Relaxed structures: Fd-3m La2Zr2O7(110) on R-3m KHoS2(0001)

2 cells of La2Zr2O7(110) on 12 of KHoS2(0001), with [1-10] along [11-20]; the film is strained by +4.9% and −3.6% in the plane and −0.1% along its normal. The learned potential PET-MAD placed the film on the substrate, for up to three pairs of terminations. DFT then relaxed up to 6 Å on each side of the interface, with the rest of the substrate held and the rest of the film rigid, and the same atoms of each slab alone.

The interface (36 Ho, 36 K, 40 La, 140 O, 72 S and 40 Zr atoms), relaxed in r2SCAN+rVV10:
364
Lattice="-3.9996 6.9274 0 -17.998 -10.3911 0 0 0 56" pbc="T T F"
K -16.023 -6.943 7.269
K -18.023 -3.479 7.269
K -10.023 -3.479 7.269
K -12.023 -0.015 7.269
K -4.024 -0.015 7.269
K -6.024 3.448 7.269
S -14.005 -8.084 9.119
S -16.004 -4.621 9.119
S -8.005 -4.621 9.119
S -10.005 -1.157 9.119
S -2.006 -1.157 9.119
S -4.006 2.307 9.119
S -17.996 -8.079 9.154
S -19.995 -4.615 9.154
S -11.996 -4.615 9.154
S -13.996 -1.152 9.154
S -5.997 -1.152 9.154
S -7.997 2.312 9.154
Ho -16.019 -9.248 10.649
Ho -18.019 -5.784 10.649
Ho -13.985 -5.767 10.607
Ho -10.02 -5.784 10.649
Ho -15.985 -2.303 10.607
Ho -12.019 -2.32 10.649
Ho -7.986 -2.303 10.607
Ho -4.02 -2.32 10.649
Ho -6.02 1.144 10.649
Ho -9.986 1.16 10.607
Ho -1.986 1.16 10.607
Ho -3.986 4.624 10.607
S -15.984 -6.918 12.128
S -12.014 -6.935 12.129
S -17.984 -3.454 12.128
S -14.014 -3.471 12.129
S -9.985 -3.454 12.128
S -6.014 -3.471 12.129
S -11.985 0.01 12.128
S -8.014 -0.007 12.129
S -3.986 0.01 12.128
S -0.015 -0.007 12.129
S -5.985 3.474 12.128
S -2.015 3.456 12.129
K -17.998 -8.082 14.263
K -13.998 -8.082 14.263
K -19.998 -4.618 14.263
K -15.998 -4.618 14.263
K -11.999 -4.618 14.263
K -7.999 -4.618 14.263
K -13.998 -1.155 14.263
K -9.999 -1.155 14.263
K -5.999 -1.155 14.263
K -2 -1.155 14.263
K -7.999 2.309 14.263
K -4 2.309 14.263
S -15.998 -9.237 16.424
S -17.998 -5.773 16.424
S -13.998 -5.773 16.424
S -9.999 -5.773 16.424
S -15.998 -2.309 16.424
S -11.999 -2.309 16.424
S -7.999 -2.309 16.424
S -4 -2.309 16.424
S -9.999 1.155 16.424
S -5.999 1.155 16.424
S -2 1.155 16.424
S -4 4.618 16.424
Ho -15.998 -6.927 17.899
Ho -11.999 -6.927 17.899
Ho -17.998 -3.464 17.899
Ho -13.998 -3.464 17.899
Ho -9.999 -3.464 17.899
Ho -5.999 -3.464 17.899
Ho -11.999 0 17.899
Ho -7.999 0 17.899
Ho -4 0 17.899
Ho 0 0 17.899
Ho -5.999 3.464 17.899
Ho -2 3.464 17.899
S -17.998 -8.082 19.375
S -13.998 -8.082 19.375
S -19.998 -4.618 19.375
S -15.998 -4.618 19.375
S -11.999 -4.618 19.375
S -7.999 -4.618 19.375
S -13.998 -1.155 19.375
S -9.999 -1.155 19.375
S -5.999 -1.155 19.375
S -2 -1.155 19.375
S -7.999 2.309 19.375
S -4 2.309 19.375
K -15.998 -9.237 21.535
K -17.998 -5.773 21.535
K -13.998 -5.773 21.535
K -9.999 -5.773 21.535
K -15.998 -2.309 21.535
K -11.999 -2.309 21.535
K -7.999 -2.309 21.535
K -4 -2.309 21.535
K -9.999 1.155 21.535
K -5.999 1.155 21.535
K -2 1.155 21.535
K -4 4.618 21.535
S -16.03 -6.872 23.617
S -18.007 -3.427 23.596
S -11.983 -6.834 23.699
S -10.003 -3.479 23.739
S -13.997 -3.38 23.715
S -7.969 -0.057 23.695
S -11.995 0.02 23.744
S -9.969 3.406 23.71
S -5.941 3.407 23.749
S -2.023 3.41 23.685
S -4.044 6.89 23.684
S -3.945 -0.045 23.78
Ho -14.037 -8.031 25.045
Ho -18.006 -8.099 25.125
Ho -20.011 -4.642 25.095
Ho -16.058 -4.562 25.079
Ho -7.97 2.222 25.15
Ho -12.003 -4.535 25.182
Ho -9.933 -1.177 25.236
Ho -5.996 -1.24 25.249
Ho -13.999 -1.06 25.169
Ho -7.947 -4.589 25.275
Ho -3.98 2.238 25.259
Ho -5.977 5.693 25.256
S -19.96 -2.307 26.416
S -18.003 -5.754 26.538
S -14.114 -5.709 26.564
S -7.98 -2.332 26.648
S -16.094 -2.214 26.618
S -7.961 4.46 26.63
S -12.058 -2.222 26.69
S -10.003 1.062 26.736
S -5.96 1.093 26.697
S -3.912 4.58 26.681
S -10.007 -5.674 26.789
S -1.867 1.111 26.807
K -16.123 -7.204 28.541
K -18.181 -3.543 28.531
K -14.136 -3.338 28.54
K -12.27 -6.598 28.627
K -4.019 -0.415 28.684
K -7.942 2.125 28.81
La -11.913 -0.221 29.048
O -20.803 -2.965 29.394
O -11.875 2.016 29.404
La -2.879 3.885 29.367
O -18.648 -7.307 29.481
Zr -9.818 -4.058 29.476
O -9.783 -2.089 29.46
Zr -0.728 0.958 29.491
O -11.874 -4.075 29.812
O -2.926 1.632 29.913
O -5.393 5.945 29.867
O -14.061 0.451 29.955
O -13.903 -2.162 31.143
O -4.63 3.398 31.244
O -19.981 -5.442 31.318
O -17.327 -3.945 31.349
O -11.026 -0.144 31.314
O -15.677 -7.565 31.393
O -9.331 -3.908 31.443
La -8.755 -1.22 31.357
O -8.349 1.293 31.356
O -18.33 -9.145 31.483
La -17.728 -6.426 31.527
O -12.696 -6.107 31.491
Zr -12.969 -3.976 31.531
La -19.79 -2.99 31.497
O -6.717 -2.329 31.482
O -3.761 -0.695 31.518
La -10.759 2.273 31.465
Zr -6.048 4.976 31.511
Zr -14.968 -0.377 31.553
Zr -4.031 1.367 31.599
O -14.462 -4.389 32.917
O -5.525 0.982 32.921
O -7.147 3.844 32.853
O -11.854 -3.427 33.04
O -16.106 -1.384 32.998
O -14.054 0.463 33.07
O -2.875 1.805 33.104
O -5.128 5.722 33.066
La -14.353 -6.949 33.179
Zr -16.434 -3.462 33.165
La -5.448 -1.669 33.202
Zr -7.503 1.763 33.184
Zr -9.858 -4.259 33.368
La -11.799 -0.793 33.362
Zr -0.873 0.948 33.389
La -2.878 4.419 33.358
O -18.633 -7.417 33.645
O -9.628 -2.233 33.642
O -11.98 1.897 33.642
O -16.791 -5.456 33.671
O -20.998 -3.324 33.66
O -18.351 -2.699 33.651
O -7.78 -0.253 33.669
O -9.362 2.557 33.673
O -15.951 -7.781 35.226
Zr -17.675 -6.464 35.224
O -13.274 -6.232 35.225
O -19.398 -5.146 35.224
O -10.668 -4.72 35.224
La -13.178 -3.864 35.225
Zr -19.674 -2.998 35.225
O -15.681 -3.013 35.225
O -6.952 -2.585 35.226
O -13.079 -1.497 35.224
Zr -8.677 -1.268 35.224
O -4.275 -1.036 35.225
La -15.175 -0.4 35.224
O -10.399 0.05 35.224
O -1.669 0.475 35.224
La -4.179 1.331 35.225
Zr -10.675 2.197 35.225
O -6.682 2.183 35.225
O -4.08 3.698 35.224
La -6.176 4.795 35.224
O -18.629 -7.425 36.811
O -16.72 -5.5 36.807
O -20.985 -3.339 36.807
O -18.368 -2.661 36.812
O -9.63 -2.23 36.811
O -7.721 -0.305 36.807
O -11.986 1.857 36.807
O -9.369 2.535 36.812
La -14.427 -6.896 37.13
Zr -9.927 -4.297 37.13
Zr -16.427 -3.433 37.13
La -5.428 -1.7 37.13
La -11.925 -0.832 37.129
Zr -0.928 0.899 37.13
Zr -7.428 1.763 37.13
La -2.926 4.363 37.129
O -11.868 -3.526 37.448
O -2.869 1.669 37.448
O -14.486 -4.201 37.453
O -16.131 -1.364 37.451
O -14.222 0.563 37.453
O -5.487 0.995 37.453
O -7.132 3.831 37.451
O -5.223 5.758 37.453
O -18.181 -9.074 39.035
O -15.579 -7.559 39.035
La -17.675 -6.462 39.035
O -12.899 -6.011 39.034
O -19.774 -5.366 39.036
O -17.167 -3.854 39.035
Zr -13.175 -3.864 39.035
O -9.182 -3.878 39.035
La -19.677 -2.998 39.035
O -6.58 -2.363 39.035
O -13.451 -1.719 39.037
La -8.676 -1.266 39.035
O -3.9 -0.816 39.034
Zr -15.176 -0.402 39.035
O -10.775 -0.17 39.036
O -8.168 1.341 39.035
Zr -4.176 1.332 39.035
La -10.678 2.197 39.035
O -4.452 3.476 39.037
Zr -6.177 4.793 39.035
O -14.486 -4.205 40.617
O -11.869 -3.527 40.623
O -16.129 -1.364 40.622
O -14.221 0.561 40.618
O -5.487 0.991 40.617
O -2.87 1.669 40.623
O -7.13 3.832 40.622
O -5.222 5.757 40.618
La -14.425 -6.894 40.939
Zr -9.928 -4.299 40.94
Zr -16.426 -3.431 40.94
La -5.426 -1.698 40.939
La -11.927 -0.834 40.94
Zr -0.929 0.897 40.94
Zr -7.427 1.765 40.94
La -2.928 4.361 40.94
O -18.63 -7.426 41.261
O -16.722 -5.499 41.263
O -20.986 -3.335 41.263
O -18.368 -2.661 41.258
O -9.631 -2.23 41.261
O -7.723 -0.303 41.263
O -11.987 1.861 41.263
O -9.369 2.535 41.258
O -15.951 -7.781 42.847
Zr -17.675 -6.464 42.845
O -13.274 -6.232 42.846
O -19.398 -5.146 42.844
O -10.668 -4.72 42.845
La -13.178 -3.864 42.845
Zr -19.674 -2.998 42.846
O -15.681 -3.013 42.846
O -6.952 -2.585 42.847
O -13.079 -1.497 42.845
Zr -8.677 -1.268 42.845
O -4.275 -1.036 42.846
La -15.175 -0.4 42.845
O -10.399 0.05 42.844
O -1.669 0.475 42.845
La -4.179 1.331 42.845
Zr -10.675 2.197 42.846
O -6.682 2.183 42.846
O -4.08 3.698 42.845
La -6.176 4.795 42.845
O -18.637 -7.407 44.434
O -16.699 -5.5 44.373
O -20.978 -3.356 44.43
O -18.352 -2.635 44.376
O -9.638 -2.211 44.434
O -7.7 -0.304 44.373
O -11.979 1.84 44.43
O -9.353 2.56 44.376
Zr -9.843 -4.247 44.646
Zr -0.844 0.949 44.646
La -11.845 -0.784 44.691
La -2.846 4.411 44.691
La -14.447 -6.91 44.861
Zr -16.495 -3.474 44.877
La -5.448 -1.714 44.861
Zr -7.496 1.721 44.877
O -11.849 -3.445 44.992
O -14.153 0.541 44.992
O -2.85 1.75 44.992
O -5.154 5.737 44.992
O -14.528 -4.185 45.232
O -16.126 -1.413 45.226
O -5.529 1.011 45.232
O -7.127 3.782 45.226
O -12.712 -5.908 46.463
Zr -12.981 -3.871 46.535
O -3.713 -0.712 46.463
Zr -15.082 -0.233 46.535
Zr -3.982 1.325 46.535
Zr -6.083 4.963 46.535
O -18.276 -9.123 46.58
O -15.698 -7.631 46.569
O -17.422 -4.009 46.63
O -9.277 -3.927 46.58
O -6.699 -2.435 46.569
O -8.423 1.186 46.63
La -17.67 -6.442 46.728
O -19.976 -5.48 46.747
La -19.66 -3.001 46.73
La -8.671 -1.247 46.728
O -10.977 -0.284 46.747
La -10.661 2.194 46.73
O -13.513 -1.753 46.759
O -4.514 3.443 46.759
O -11.91 -3.585 48.228
O -14.298 0.553 48.227
O -2.911 1.611 48.228
O -5.299 5.749 48.227
Zr -9.785 -4.217 48.433
Zr -0.786 0.978 48.433
La -12.124 -0.949 48.49
La -3.125 4.246 48.49
O -18.65 -7.387 48.702
O -20.961 -3.38 48.705
O -9.651 -2.192 48.702
O -11.962 1.816 48.705

The strained slab of Fd-3m La2Zr2O7(110) alone (40 La, 140 O and 40 Zr atoms), relaxed in r2SCAN+rVV10:
220
Lattice="-3.9996 6.9274 0 -17.998 -10.3911 0 0 0 33.6" pbc="T T F"
O -18.439 -7.473 7.108
O -9.44 -2.277 7.108
O -20.964 -3.529 7.181
O -11.965 1.667 7.181
La -12.261 -0.669 7.347
La -3.262 4.527 7.347
Zr -9.78 -4.189 7.428
Zr -0.781 1.006 7.428
O -14.319 0.497 7.621
O -5.32 5.692 7.621
O -11.824 -3.665 7.653
O -2.825 1.531 7.653
La -17.66 -6.47 9.104
O -19.935 -5.466 9.117
O -13.527 -1.748 9.101
La -8.661 -1.275 9.104
O -10.937 -0.27 9.117
O -4.528 3.448 9.101
O -17.376 -4.006 9.218
La -19.607 -3.015 9.186
O -8.377 1.189 9.218
La -10.608 2.181 9.186
O -18.243 -9.123 9.278
O -15.664 -7.636 9.275
O -9.244 -3.927 9.278
Zr -12.973 -3.845 9.303
O -6.665 -2.441 9.275
Zr -15.129 -0.248 9.346
Zr -3.974 1.351 9.303
Zr -6.13 4.947 9.346
O -12.73 -5.906 9.396
O -3.731 -0.711 9.396
O -14.502 -4.185 10.647
O -5.503 1.011 10.647
O -16.128 -1.414 10.669
O -7.13 3.782 10.669
O -11.835 -3.441 10.848
O -2.836 1.755 10.848
O -14.153 0.538 10.853
O -5.154 5.734 10.853
La -14.458 -6.874 11.008
Zr -16.472 -3.49 10.99
La -5.459 -1.679 11.008
Zr -7.473 1.705 10.99
La -11.844 -0.813 11.149
La -2.845 4.383 11.149
Zr -9.834 -4.256 11.206
Zr -0.835 0.94 11.206
O -18.619 -7.419 11.425
O -20.97 -3.36 11.426
O -9.62 -2.224 11.425
O -11.97 1.836 11.426
O -16.68 -5.516 11.476
O -18.353 -2.669 11.461
O -7.681 -0.321 11.476
O -9.354 2.526 11.461
O -15.945 -7.79 13.017
Zr -17.669 -6.473 13.015
O -13.268 -6.242 13.016
O -19.391 -5.155 13.014
O -10.661 -4.73 13.015
La -13.171 -3.874 13.015
Zr -19.667 -3.008 13.015
O -15.674 -3.022 13.015
O -6.946 -2.595 13.017
O -13.073 -1.507 13.015
Zr -8.67 -1.278 13.015
O -4.269 -1.046 13.016
La -15.169 -0.41 13.015
O -10.392 0.04 13.014
O -1.663 0.466 13.015
La -4.172 1.322 13.015
Zr -10.668 2.188 13.015
O -6.675 2.173 13.015
O -4.074 3.689 13.015
La -6.17 4.786 13.015
O -18.622 -7.435 14.602
O -16.714 -5.51 14.598
O -20.979 -3.348 14.597
O -18.362 -2.671 14.602
O -9.623 -2.239 14.602
O -7.715 -0.314 14.598
O -11.98 1.847 14.597
O -9.363 2.525 14.602
La -14.42 -6.905 14.92
Zr -9.92 -4.306 14.92
Zr -16.42 -3.442 14.92
La -5.421 -1.71 14.92
La -11.918 -0.842 14.919
Zr -0.921 0.889 14.92
Zr -7.421 1.753 14.92
La -2.919 4.354 14.919
O -14.48 -4.211 15.243
O -11.862 -3.536 15.238
O -16.124 -1.374 15.241
O -14.215 0.553 15.243
O -5.481 0.985 15.243
O -2.863 1.66 15.238
O -7.125 3.822 15.241
O -5.216 5.749 15.243
O -18.174 -9.084 16.826
O -15.572 -7.569 16.825
La -17.668 -6.471 16.825
O -12.892 -6.021 16.824
O -19.767 -5.376 16.826
O -17.161 -3.864 16.825
Zr -13.168 -3.874 16.826
O -9.175 -3.888 16.826
La -19.671 -3.008 16.825
O -6.573 -2.373 16.825
O -13.445 -1.729 16.827
La -8.669 -1.276 16.825
O -3.893 -0.825 16.824
Zr -15.169 -0.412 16.825
O -10.768 -0.18 16.826
O -8.162 1.332 16.825
Zr -4.169 1.322 16.826
La -10.672 2.188 16.825
O -4.446 3.467 16.827
Zr -6.17 4.784 16.825
O -14.479 -4.214 18.407
O -11.862 -3.537 18.413
O -16.123 -1.373 18.412
O -14.214 0.552 18.408
O -5.48 0.981 18.407
O -2.863 1.659 18.413
O -7.124 3.822 18.412
O -5.215 5.747 18.408
La -14.418 -6.904 18.729
Zr -9.921 -4.308 18.73
Zr -16.419 -3.44 18.73
La -5.419 -1.708 18.729
La -11.92 -0.844 18.73
Zr -0.922 0.887 18.73
Zr -7.42 1.755 18.73
La -2.921 4.352 18.73
O -18.361 -2.67 19.049
O -9.362 2.525 19.049
O -18.624 -7.436 19.052
O -16.715 -5.509 19.054
O -20.979 -3.345 19.054
O -9.625 -2.24 19.052
O -7.716 -0.313 19.054
O -11.98 1.851 19.054
O -15.945 -7.79 20.637
Zr -17.669 -6.473 20.635
O -13.268 -6.242 20.636
O -19.391 -5.155 20.635
O -10.661 -4.73 20.635
La -13.171 -3.874 20.636
Zr -19.667 -3.008 20.636
O -15.674 -3.022 20.636
O -6.946 -2.595 20.637
O -13.073 -1.507 20.635
Zr -8.67 -1.278 20.635
O -4.269 -1.046 20.636
La -15.169 -0.41 20.635
O -10.392 0.04 20.635
O -1.663 0.466 20.635
La -4.172 1.322 20.636
Zr -10.668 2.188 20.636
O -6.675 2.173 20.636
O -4.074 3.689 20.635
La -6.17 4.786 20.635
O -18.631 -7.416 22.224
O -16.692 -5.509 22.163
O -20.971 -3.366 22.22
O -18.345 -2.645 22.166
O -9.632 -2.221 22.224
O -7.693 -0.314 22.163
O -11.972 1.83 22.22
O -9.346 2.551 22.166
Zr -9.837 -4.257 22.436
Zr -0.838 0.939 22.436
La -11.838 -0.794 22.481
La -2.839 4.402 22.481
La -14.44 -6.919 22.651
Zr -16.489 -3.484 22.667
La -5.441 -1.724 22.651
Zr -7.49 1.712 22.667
O -11.843 -3.455 22.782
O -14.146 0.532 22.782
O -2.844 1.741 22.782
O -5.147 5.727 22.782
O -14.521 -4.195 23.022
O -16.119 -1.423 23.017
O -5.522 1.001 23.022
O -7.12 3.773 23.017
O -12.706 -5.917 24.253
Zr -12.974 -3.88 24.325
O -3.707 -0.722 24.253
Zr -15.076 -0.242 24.326
Zr -3.975 1.315 24.325
Zr -6.077 4.953 24.326
O -18.269 -9.132 24.371
O -15.691 -7.64 24.359
O -17.416 -4.019 24.421
O -9.271 -3.937 24.371
O -6.692 -2.445 24.359
O -8.417 1.177 24.421
La -17.664 -6.452 24.518
O -19.97 -5.489 24.537
La -19.654 -3.011 24.52
O -13.506 -1.762 24.549
La -8.665 -1.256 24.518
O -10.971 -0.294 24.537
La -10.655 2.185 24.52
O -4.507 3.433 24.549
O -11.903 -3.594 26.018
O -14.291 0.543 26.018
O -2.904 1.601 26.018
O -5.292 5.739 26.018
Zr -9.778 -4.227 26.223
Zr -0.779 0.969 26.223
La -12.117 -0.959 26.28
La -3.118 4.237 26.28
O -18.643 -7.397 26.492
O -20.954 -3.389 26.496
O -9.644 -2.201 26.492
O -11.955 1.806 26.496
